Relaxed structures: P42/nmc HfO2(100) on Pnma ScAlO3(100)

2 cells of HfO2(100) on 1 of ScAlO3(100), with [001] along [001]; the film is strained by +0.8% and −4.4% in the plane and +0.6% along its normal. The learned potential PET-MAD placed the film on the substrate, for up to three pairs of terminations. DFT then relaxed up to 6 Å on each side of the interface, with the rest of the substrate held and the rest of the film rigid, and the same atoms of each slab alone.

The interface (14 Al, 22 Hf, 86 O and 14 Sc atoms), relaxed in r2SCAN+rVV10:
136
Lattice="4.9255 0 0 0 7.1831 0 0 0 51.2" pbc="T T F"
O 3.264 0.16 6.85
O 3.263 3.433 6.849
O 0.538 1.796 7.381
Sc 2.614 5.389 7.449
Al 4.822 0.117 7.801
Al 4.822 3.475 7.8
O 4.576 5.387 7.773
Sc 2.485 1.797 7.852
O 1.48 4.022 8.686
O 1.48 6.753 8.687
O 4.004 0.423 9.369
O 4.003 3.168 9.368
Sc 0.152 5.387 9.936
O 1.853 1.795 10.034
Al 2.45 0.029 10.289
Al 2.449 3.563 10.289
O 3.044 5.386 10.463
Sc 4.826 1.796 10.697
O 0.958 4.037 11.332
O 0.96 6.739 11.333
O 3.404 0.435 11.898
O 3.404 3.157 11.898
Sc 2.359 5.387 12.55
O 0.585 1.796 12.691
Al 0 0 12.916
Al 0 3.592 12.916
O 4.34 5.387 13.141
Sc 2.567 1.796 13.281
O 1.522 4.026 13.934
O 1.522 6.748 13.934
O 3.984 0.435 14.509
O 3.984 3.157 14.509
Sc 0.104 5.387 15.162
O 1.878 1.796 15.302
Al 2.463 0 15.527
Al 2.463 3.592 15.527
O 3.048 5.387 15.752
Sc 4.822 1.796 15.892
O 0.941 4.026 16.545
O 0.941 6.748 16.545
O 3.404 0.435 17.121
O 3.404 3.157 17.121
Sc 2.359 5.387 17.774
O 0.585 1.796 17.914
Al 0 0 18.139
Al 0 3.592 18.139
O 4.34 5.387 18.364
Sc 2.567 1.796 18.504
O 1.522 4.026 19.157
O 1.522 6.748 19.157
O 3.978 0.441 19.736
O 3.978 3.15 19.736
Sc 0.099 5.387 20.359
O 1.879 1.796 20.562
Al 2.472 3.607 20.763
Al 2.472 7.167 20.763
O 3.057 5.387 20.994
Sc 4.803 1.796 21.13
O 0.931 4.019 21.704
O 0.931 6.755 21.705
O 3.403 0.397 22.389
O 3.403 3.195 22.389
Sc 2.43 5.388 23.105
O 0.374 1.796 23.216
Al 0.051 3.69 23.244
Al 0.051 7.085 23.245
O 4.345 5.387 23.585
Sc 2.394 1.795 23.717
O 1.558 3.817 24.265
O 1.556 6.958 24.265
O 2.891 1.792 25.57
O 0.553 5.389 26.265
Hf 1.712 3.632 26.389
O 2.938 5.39 26.351
Hf 1.714 7.149 26.389
O 0.589 1.799 26.47
Hf 4.236 5.39 27.865
O 3.021 0.223 27.983
O 3.02 3.372 27.981
Hf 4.462 1.798 28.217
O 0.553 3.727 28.198
O 0.554 7.053 28.197
O 0.885 1.798 29.836
O 3.4 5.389 29.794
Hf 1.973 3.624 29.92
Hf 1.972 7.156 29.92
O 3.337 1.799 29.988
O 1 5.39 30.134
O 0.557 0.003 31.711
O 3.022 0.003 31.708
Hf 4.444 1.798 31.709
O 0.557 3.594 31.711
O 3.022 3.595 31.708
Hf 4.444 5.39 31.709
O 0.94 1.794 33.503
O 3.401 1.789 33.502
Hf 1.98 3.591 33.502
O 0.94 5.386 33.503
O 3.401 5.381 33.502
Hf 1.98 7.182 33.502
O 0.557 0.003 35.298
O 3.022 0.003 35.295
Hf 4.444 1.798 35.295
O 0.557 3.594 35.298
O 3.022 3.595 35.295
Hf 4.444 5.39 35.295
O 0.94 1.794 37.089
O 3.401 1.789 37.089
Hf 1.98 3.591 37.089
O 0.94 5.386 37.089
O 3.401 5.381 37.089
Hf 1.98 7.182 37.089
O 0.557 0.003 38.884
O 3.022 0.003 38.881
Hf 4.444 1.798 38.882
O 0.557 3.594 38.884
O 3.022 3.595 38.881
Hf 4.444 5.39 38.882
Hf 1.947 0.003 40.598
O 0.962 1.798 40.616
Hf 1.947 3.594 40.598
O 0.962 5.389 40.616
O 3.426 1.798 40.71
O 3.426 5.389 40.71
O 0.449 0.002 42.495
O 2.93 0.002 42.481
O 0.449 3.594 42.495
O 2.93 3.593 42.481
Hf 4.222 1.797 42.69
Hf 4.222 5.389 42.69
Hf 1.73 0.003 44.069
Hf 1.73 3.595 44.069
O 2.993 1.796 44.305
O 2.993 5.388 44.305
O 0.615 1.798 44.359
O 0.615 5.389 44.359

The strained slab of P42/nmc HfO2(100) alone (22 Hf and 44 O atoms), relaxed in r2SCAN+rVV10:
66
Lattice="4.9255 0 0 0 7.1831 0 0 0 32" pbc="T T F"
O 0.591 1.798 6.951
O 2.969 1.798 6.993
O 0.591 5.39 6.951
O 2.969 5.389 6.993
Hf 1.708 0.002 7.233
Hf 1.709 3.594 7.232
Hf 4.205 1.798 8.605
Hf 4.205 5.389 8.605
O 0.434 0.002 8.811
O 2.916 0.002 8.813
O 0.434 3.594 8.811
O 2.916 3.594 8.813
O 3.411 1.798 10.588
O 3.41 5.39 10.588
Hf 1.932 0.002 10.692
O 0.947 1.798 10.682
Hf 1.932 3.593 10.692
O 0.947 5.389 10.682
O 0.542 0.002 12.417
O 3.006 0.003 12.414
Hf 4.429 1.798 12.415
O 0.542 3.594 12.417
O 3.006 3.594 12.414
Hf 4.429 5.389 12.415
O 0.925 1.794 14.209
O 3.386 1.789 14.208
Hf 1.965 3.59 14.208
O 0.925 5.385 14.209
O 3.386 5.381 14.208
Hf 1.965 7.182 14.208
O 0.542 0.002 16.003
O 3.006 0.003 16
Hf 4.429 1.798 16.001
O 0.542 3.594 16.003
O 3.006 3.594 16
Hf 4.429 5.389 16.001
O 0.925 1.794 17.795
O 3.386 1.789 17.795
Hf 1.965 3.59 17.794
O 0.925 5.385 17.795
O 3.386 5.381 17.795
Hf 1.965 7.182 17.794
O 0.542 0.002 19.59
O 3.006 0.003 19.587
Hf 4.429 1.798 19.588
O 0.542 3.594 19.59
O 3.006 3.594 19.587
Hf 4.429 5.389 19.588
Hf 1.932 0.002 21.304
O 0.947 1.798 21.322
Hf 1.932 3.594 21.304
O 0.947 5.389 21.322
O 3.411 1.797 21.416
O 3.411 5.389 21.416
O 0.434 0.002 23.201
O 2.915 0.001 23.186
O 0.434 3.594 23.201
O 2.915 3.593 23.186
Hf 4.207 1.797 23.396
Hf 4.207 5.389 23.396
Hf 1.715 0.003 24.775
Hf 1.715 3.595 24.775
O 2.978 1.796 25.011
O 2.978 5.388 25.011
O 0.6 1.798 25.065
O 0.6 5.389 25.065
